Relaxed structures: amorphous Hf57Ti38Ta5 oxide

A learned potential made each cell by melting and quenching, and DFT then relaxed it at 0 K.

A cell of the glass, with its volume free (Hf19O67Ta2Ti12), relaxed in r2SCAN+rVV10:
100
Lattice="10.4893 0 0 0 10.4893 0 0 0 10.4893" pbc="T T T"
O 0.439 2.259 0.136
O 7.754 3.187 0.138
Hf 7.98 9.078 0.1
O 5.606 1.492 0.284
O 4.096 9.61 0.337
Hf 6.518 4.951 0.506
O 8.117 0.721 0.771
Hf 2.98 5.53 0.802
O 1.686 9.1 0.915
Ti 4.191 2.419 1.032
Ti 7.107 2.04 1.446
Ti 9.633 5.741 1.503
O 1.091 6.185 1.456
O 9.568 7.791 1.733
Ti 1.057 2.956 1.775
O 4.962 5.716 1.787
O 3.162 7.428 1.881
O 7.188 8.869 1.931
Ti 3.121 9.851 1.945
O 5.631 3.301 2.025
O 2.894 3.765 2.012
O 7.864 5.169 1.987
O 10.333 4.121 2.169
O 3.725 1.091 2.354
Hf 1.043 7.861 2.667
Ti 4.832 7.353 2.795
O 8.191 2.853 2.9
O 6.512 0.863 2.957
O 0.924 1.756 3.07
O 4.527 9.2 3.118
Ta 8.244 8.145 3.291
O 1.813 9.693 3.396
Hf 4.639 4.196 3.618
O 9.192 6.145 3.585
O 6.549 7.179 3.58
O 8.859 9.991 3.682
Ti 8.233 4.533 4.017
Hf 8.112 1.321 4.135
O 4.296 6.374 4.221
Hf 5.072 0.364 4.265
O 1.456 6.507 4.251
O 10.137 8.137 4.265
O 6.347 4.743 4.373
Ti 1.342 0.811 4.636
O 4.843 2.414 4.674
O 3.175 4.146 5.055
O 10.002 4.251 5.129
O 3.19 0.705 5.17
O 9.882 1.096 5.215
O 7.662 8.491 5.267
O 6.791 0.707 5.549
O 7.987 2.934 5.488
Ti 9.622 9.5 5.536
O 8.044 5.777 5.633
Hf 10.099 6.316 5.564
Hf 6.301 6.636 5.561
Hf 2.753 6.111 5.721
O 5.036 9.443 5.841
O 1.506 2.302 5.941
O 0.996 9.997 5.992
Ti 3.438 2.616 6.123
O 2.706 7.909 6.392
Hf 9.935 2.752 6.501
O 4.668 5.984 6.715
O 10.098 8.04 6.681
Hf 3.066 9.736 6.748
Ti 6.778 2.287 6.863
O 1.165 5.724 6.902
O 5.335 3.335 7.096
Hf 6.727 9.527 7.118
O 8.725 10.047 7.139
O 6.788 7.463 7.456
O 3.347 1.243 7.737
O 2.974 3.744 7.711
O 9.278 5.766 7.732
O 5.99 0.9 7.789
O 8.312 2.367 7.929
O 0.196 1.208 8.171
O 0.226 3.637 8.168
O 4.268 9.143 8.342
Hf 10.418 9.282 8.305
Hf 4.597 4.852 8.366
O 1.888 9.677 8.538
Ti 7.848 6.549 8.701
Hf 1.782 2.39 8.797
Ta 0.434 5.546 8.78
O 6.552 5.055 8.903
O 1.041 7.34 9.15
O 8.923 8.011 9.106
Hf 4.715 0.399 9.289
O 6.638 9.669 9.291
O 3.671 6.475 9.595
Hf 9.217 1.693 9.711
Hf 2.822 8.367 9.733
O 1.739 4.523 9.942
O 9.628 10.187 9.897
O 3.092 1.695 10.239
O 9.521 5.493 10.192
O 4.509 4.101 10.344
O 7.154 6.886 10.486

A cell of the glass, with its volume free (Hf19O69Ta2Ti13), relaxed in r2SCAN+rVV10:
103
Lattice="10.6755 0 0 0 10.6755 0 0 0 10.6755" pbc="T T T"
O 1.088 1.603 0.006
Hf 0.207 3.85 0.068
O 5.08 5.884 0.082
Hf 3.064 5.411 0.369
O 1.018 5.655 0.494
O 9.133 2.923 0.59
Hf 6.464 7.516 0.644
O 6.814 9.533 0.611
O 3.442 10.017 0.717
O 3.794 3.609 0.987
Ti 8.012 4.407 0.983
Hf 0.115 7.447 0.976
O 8.671 7.919 1.021
Hf 1.51 0.064 1.205
O 2.379 7.582 1.242
O 8.417 0.923 1.302
O 5.392 0.926 1.428
Ti 8.536 9.699 1.367
O 6.576 3.25 1.708
O 7.134 5.879 1.861
O 2.871 1.517 1.965
O 0.857 3.495 1.967
O 10.632 9.441 2.027
O 5.043 7.422 2.137
O 3.246 5.501 2.48
O 9.024 4.348 2.64
Hf 7.047 1.512 2.679
O 10.329 6.683 2.702
Ti 4.102 0.437 2.811
Hf 2.745 3.399 2.801
Hf 5.42 5.619 3.036
O 2.464 9.918 2.977
O 7.577 10.14 3.035
O 0.383 1.054 3.09
Hf 3.266 7.964 3.082
Hf 10.251 3.005 3.596
O 4.678 3.817 3.693
O 4.804 9.4 3.678
Hf 8.829 6.155 3.791
O 7.405 7.669 3.788
Ti 0.589 10.031 3.887
O 5.518 1.228 3.981
O 8.425 2.003 4.115
O 3.22 1.774 4.294
Ti 6.604 9.16 4.289
O 1.41 3.554 4.416
O 1.522 8.079 4.363
O 6.875 5.174 4.507
O 4.39 6.719 4.466
O 9.85 9.998 4.931
Ti 4.75 2.705 5.096
O 9.351 4.393 5.128
O 1.616 0.163 5.384
O 9.793 6.923 5.401
Ta 1.9 2.102 5.732
O 10.596 2.088 5.747
O 7.225 10.375 5.688
Hf 8.887 0.838 5.838
Ti 0.773 7.3 5.878
Ta 7.622 4.198 5.997
O 6.179 2.984 6.135
O 3.463 3.532 6.154
Ti 4.717 7.305 6.151
O 6.318 8.152 6.167
O 3.446 8.486 6.332
O 1.775 5.93 6.517
O 8.502 2.667 6.936
O 3.029 1.228 7.136
Hf 2.326 9.953 7.097
O 4.627 5.909 7.33
O 0.767 8.59 7.288
Ti 7.424 9.309 7.334
O 1.429 3.14 7.438
O 7.417 5.356 7.427
Ti 10.171 3.393 7.463
O 8.982 10.573 7.63
Hf 2.833 4.854 7.799
O 8.757 8.124 7.92
O 10.027 5.109 7.98
O 0.896 0.239 8.328
O 6.275 9.887 8.464
Ti 10.309 9.449 8.738
O 3.416 9.853 8.769
Hf 5.901 5.406 8.92
Ti 9.033 6.472 8.886
Hf 2.233 1.803 9.04
O 4.465 3.96 9.009
O 9.995 2.587 9.052
O 2.823 6.483 9.242
O 2.004 3.894 9.631
O 7.269 6.789 9.58
O 10.322 7.55 9.588
O 4.088 1.47 9.77
O 6.846 1.383 9.918
O 6.929 4.043 9.998
Hf 2.944 8.389 10.05
Ti 8.637 1.416 10.155
O 4.949 8.338 10.169
O 9.303 10.287 10.184
Hf 5.225 10.402 10.176
O 1.08 9.298 10.354
Hf 5.354 2.835 10.633
O 9.274 5.341 10.559

A cell of the glass, with its volume free (Hf19O69Ta2Ti13), relaxed in r2SCAN+rVV10:
103
Lattice="10.6056 0 0 0 10.6056 0 0 0 10.6056" pbc="T T T"
O 8.352 5.756 0.077
O 2.993 9.35 0.114
O 7.052 2.446 0.309
Hf 0.283 2.915 0.609
O 1.077 4.819 0.598
O 4.61 1.2 0.861
O 1.402 1.214 0.952
O 3.978 4.15 1.084
O 5.361 6.887 1.142
O 10.557 7.08 1.116
Ta 9.6 8.824 1.193
O 8.16 10.16 1.154
Ti 8.261 1.319 1.297
O 9.201 3.821 1.405
O 2.786 6.536 1.393
O 6.451 4.541 1.634
Hf 5.527 2.624 1.75
O 7.952 7.627 1.657
O 5.171 9.361 1.684
Hf 3.387 8.502 1.883
O 9.867 1.667 2.199
Hf 8.13 5.489 2.196
Hf 4.769 5.444 2.514
Hf 1.362 5.561 2.536
Ti 6.311 8.101 2.468
O 0.056 9.514 2.473
O 1.047 3.51 2.61
O 7.006 1.509 2.7
O 2.6 9.946 3.02
Hf 0.873 0.686 3.077
O 10.003 5.594 3.14
Ti 9.931 3.39 3.429
O 6.665 6.352 3.448
O 4.298 7.366 3.376
O 4.934 3.484 3.564
O 8.169 3.896 3.824
O 3.032 5.096 3.752
O 4.871 0.585 4.024
O 6.577 8.865 4.086
O 8.721 10.368 4.179
O 2.357 1.661 4.321
O 1.378 6.799 4.321
O 9.107 7.709 4.335
Hf 6.847 0.361 4.512
O 10.433 1.946 4.506
Ti 3.373 10.594 4.657
O 0.735 10.19 4.884
Hf 3.489 3.337 4.951
O 10.349 4.335 5.101
Ta 10.236 6.344 5.16
Hf 3.409 6.777 5.204
Ti 7.226 7.334 5.259
O 3.656 8.89 5.407
Ti 9.627 9.431 5.375
O 7.477 1.929 5.646
O 8.36 5.853 5.847
O 5.497 6.795 5.826
Hf 8.368 3.72 5.851
Hf 0.779 1.232 6.2
O 3.8 4.978 6.22
O 4.362 2.182 6.319
O 10.553 7.899 6.347
O 7.887 8.667 6.339
O 6.148 0.014 6.436
O 2.636 0.295 6.556
O 6.53 4.017 6.615
O 9.718 0.193 6.716
O 1.923 3.001 6.658
O 0.453 5.592 7.035
O 2.584 7.322 6.987
O 9.956 2.821 7.055
Ti 3.108 9.163 7.229
Hf 6.148 1.923 7.323
Hf 5.447 5.416 7.482
Ti 0.624 3.958 7.773
Ti 0.834 7.45 7.97
Hf 6.693 9.286 7.958
Ti 3.249 2.355 8.07
O 6.613 7.096 8.061
O 4.542 9.147 8.242
O 7.909 2.524 8.346
O 1.542 9.138 8.346
Ti 9.267 1.11 8.431
O 0.684 1.213 8.482
O 4.713 3.249 8.489
O 8.319 10.286 8.689
O 5.96 0.62 8.869
O 9.845 7.252 8.969
O 3.277 0.859 9.142
O 2.114 3.628 9.104
O 6.782 4.737 9.14
O 4.553 6 9.306
O 1.515 6.34 9.342
O 10.032 4.169 9.389
Ti 8.025 3.705 9.88
Hf 1.539 10.594 9.9
Hf 6.497 6.711 10.044
O 6.366 8.749 9.988
Hf 2.991 5.179 10.242
Ti 10.317 6.03 10.186
Hf 4.852 10.293 10.238
O 9.42 1.772 10.287
O 10.453 9.588 10.365

A cell of the glass, with its volume free (Hf18O65Ta2Ti12), relaxed in r2SCAN+rVV10:
97
Lattice="10.5605 0 0 0 10.5605 0 0 0 10.5605" pbc="T T T"
O 1.89 2.098 0.042
Ti 0.177 3.276 0.142
O 10.103 10.033 0.176
O 6.896 6.107 0.251
Hf 8.892 5.719 0.526
O 8.997 7.808 0.484
Ti 2.504 8.556 0.747
Hf 3.543 0.801 1.034
O 0.338 5.319 0.982
O 2.603 6.781 1.564
O 5.848 7.823 1.611
O 3.948 9.483 1.618
O 5.433 0.984 1.837
Hf 6.723 2.65 1.79
O 10.536 2.663 1.754
Ta 9.512 9.224 1.816
O 7.89 4.471 1.896
O 1.201 9.058 2.031
O 7.711 9.68 2.086
O 5.299 3.974 2.342
Hf 6.381 5.841 2.257
Ti 5.824 9.531 2.349
O 2.212 0.97 2.545
O 2.177 4.27 2.676
Hf 1.115 6.076 2.765
O 10.017 7.564 2.853
O 9.935 0.01 3.167
Hf 1.284 2.551 3.295
O 7.477 2.01 3.531
O 7.633 6.729 3.564
Ti 1.42 9.968 3.652
O 5.086 6.178 3.776
Hf 3.844 4.6 4.006
O 5.697 9.026 4.081
O 10.306 5.419 4.198
O 10.096 2.905 4.271
O 2.401 6.249 4.32
O 2.926 9.466 4.301
O 2.829 2.898 4.645
O 4.887 0.851 4.719
Hf 9.155 1.119 4.735
Hf 9.554 7.293 4.868
O 0.989 0.985 4.971
O 5.509 3.589 5.014
Hf 6.302 7.248 5.047
O 0.447 8.841 4.996
Ti 6.231 1.787 5.187
O 7.42 0.326 5.403
Ta 9.658 4.18 5.681
O 7.983 8.285 5.772
Hf 4.303 9.723 5.822
O 8.496 5.757 5.885
O 4.56 7.672 6.006
O 8.476 2.702 6.126
O 3.754 5.01 6.068
Hf 2.712 6.818 6.248
O 6.165 5.672 6.423
O 9.609 10.555 6.414
Hf 2.294 2.416 6.486
O 0.833 3.948 6.517
O 0.372 6.599 6.476
O 3.06 0.571 6.582
Hf 1.136 10.107 6.624
Ti 5.273 4.029 6.798
O 2.549 8.725 6.843
Ti 7.93 9.872 6.987
O 5.794 2.154 7.07
O 5.843 9.944 7.292
O 9.317 4.415 7.712
Ti 7.563 5.723 7.654
O 3.582 3.265 7.766
O 1.197 1.371 7.911
Ti 0.416 5.494 7.937
O 2.215 6.146 8.136
O 7.826 0.811 8.237
O 6.757 4.188 8.26
O 8.684 8.827 8.348
O 6.778 7.104 8.441
O 0.542 9.598 8.493
Hf 8.284 2.741 8.699
Hf 5.905 0.743 8.88
O 9.768 6.42 9.075
O 1.338 4.26 9.391
Ti 3.112 3.127 9.536
Ti 9.98 8.363 9.467
Ti 0.809 0.553 9.552
O 10.001 1.895 9.628
O 4.304 1.678 9.854
O 3.865 7.446 10.026
O 9.055 4.017 10.139
Hf 5.814 7.765 10.082
O 5.924 9.748 10.095
Hf 2.378 5.978 10.211
O 1.213 7.734 10.184
O 6.995 2.204 10.256
O 2.361 10.209 10.333
O 3.783 4.505 10.383

A cell of the glass, with its volume free (Hf19O69Ta2Ti13), relaxed in r2SCAN+rVV10:
103
Lattice="10.7128 0 0 0 10.7128 0 0 0 10.7128" pbc="T T T"
Hf 2.856 0.699 0.037
O 1.387 4.617 0.086
O 4.551 4.017 0.44
O 2.837 6.888 0.512
O 9.037 0.278 0.558
Hf 8.363 4.57 0.605
O 7.783 6.513 0.573
O 5.291 7.162 0.634
O 1.398 10.022 0.745
O 3.911 9.54 0.781
O 9.665 2.984 0.88
O 0.374 7.451 1.132
O 1.736 2.155 1.229
O 6.499 0.372 1.341
Ti 6.887 7.974 1.287
Hf 4.121 5.655 1.579
O 4.058 1.348 1.658
Hf 8.093 1.619 1.741
O 7.058 3.594 1.873
Hf 2.263 8.511 1.885
O 9.35 5.338 2.275
O 8.587 8.133 2.336
Ti 5.013 10.386 2.356
Ti 2.971 2.562 2.514
Ti 10.076 7.071 2.62
O 2.924 4.364 2.763
O 6.221 8.89 2.782
O 3.426 7.12 3.024
O 3.083 9.953 3.119
O 5.407 5.463 3.245
O 8.554 0.271 3.309
O 0.841 8.335 3.318
O 8.6 2.802 3.597
O 0.466 5.806 3.805
O 5.207 0.349 3.944
Hf 6.801 4.083 3.907
Ti 9.767 4.482 3.985
O 0.704 0.311 4.121
Hf 8.203 9.157 4.096
O 2.731 2.024 4.222
O 0.275 2.997 4.17
Ti 2.326 0.098 4.637
Ti 4.119 6.308 4.568
O 9.588 7.627 4.564
Hf 9.751 1.325 4.722
O 8.278 5.12 4.69
O 5.804 2.624 4.818
Hf 1.77 4.077 5.087
Ta 0.874 7.49 5.05
O 3.794 4.459 5.263
O 2.264 6.2 5.421
O 2.247 8.863 5.391
O 5.157 7.276 5.546
O 6.824 9.462 5.523
O 9.451 10.038 5.52
Hf 6.011 0.662 5.706
O 7.921 1.469 5.818
O 6.196 4.727 6.006
O 10.585 4.686 5.966
Ti 4.85 3.452 6.29
O 2.182 0.386 6.595
O 4.48 1.705 6.67
O 4.68 10.067 6.743
O 10.213 1.58 6.768
O 1.892 3.059 6.755
O 0.398 8.022 6.846
Hf 5.856 8.421 7.135
Hf 9.662 9.384 7.36
Ti 8.474 1.704 7.546
Hf 2.257 9.092 7.479
O 8.695 6.038 7.687
Ti 1.369 1.648 7.81
O 8.397 3.517 7.771
Ta 10.199 4.774 7.819
Hf 6.891 4.999 7.837
O 3.943 7.872 7.846
O 7.897 8.578 7.766
O 6.621 0.962 7.922
Ti 4.492 0.617 8.241
O 5.283 3.672 8.216
O 0.97 5.771 8.218
O 0.606 10.217 8.24
O 6.307 6.808 8.49
O 8.893 0.199 8.73
O 0.118 3.218 8.802
O 2.975 1.783 8.865
O 5.593 9.557 9.063
O 3.212 10.115 9.084
O 1.984 8.053 9.312
Hf 8.27 7.258 9.39
O 9.969 8.339 9.453
Hf 4.044 8.213 9.849
Hf 7.025 0.147 9.926
O 0.872 1.247 9.882
O 6.951 4.573 9.851
O 9.673 5.548 9.906
O 5.064 1.245 9.961
Ti 5.678 3.158 10.037
Hf 0.967 6.5 10.118
Hf 10.526 10.222 10.224
O 7.355 2.174 10.425
O 7.457 8.89 10.56
Ti 0.556 3.046 10.681
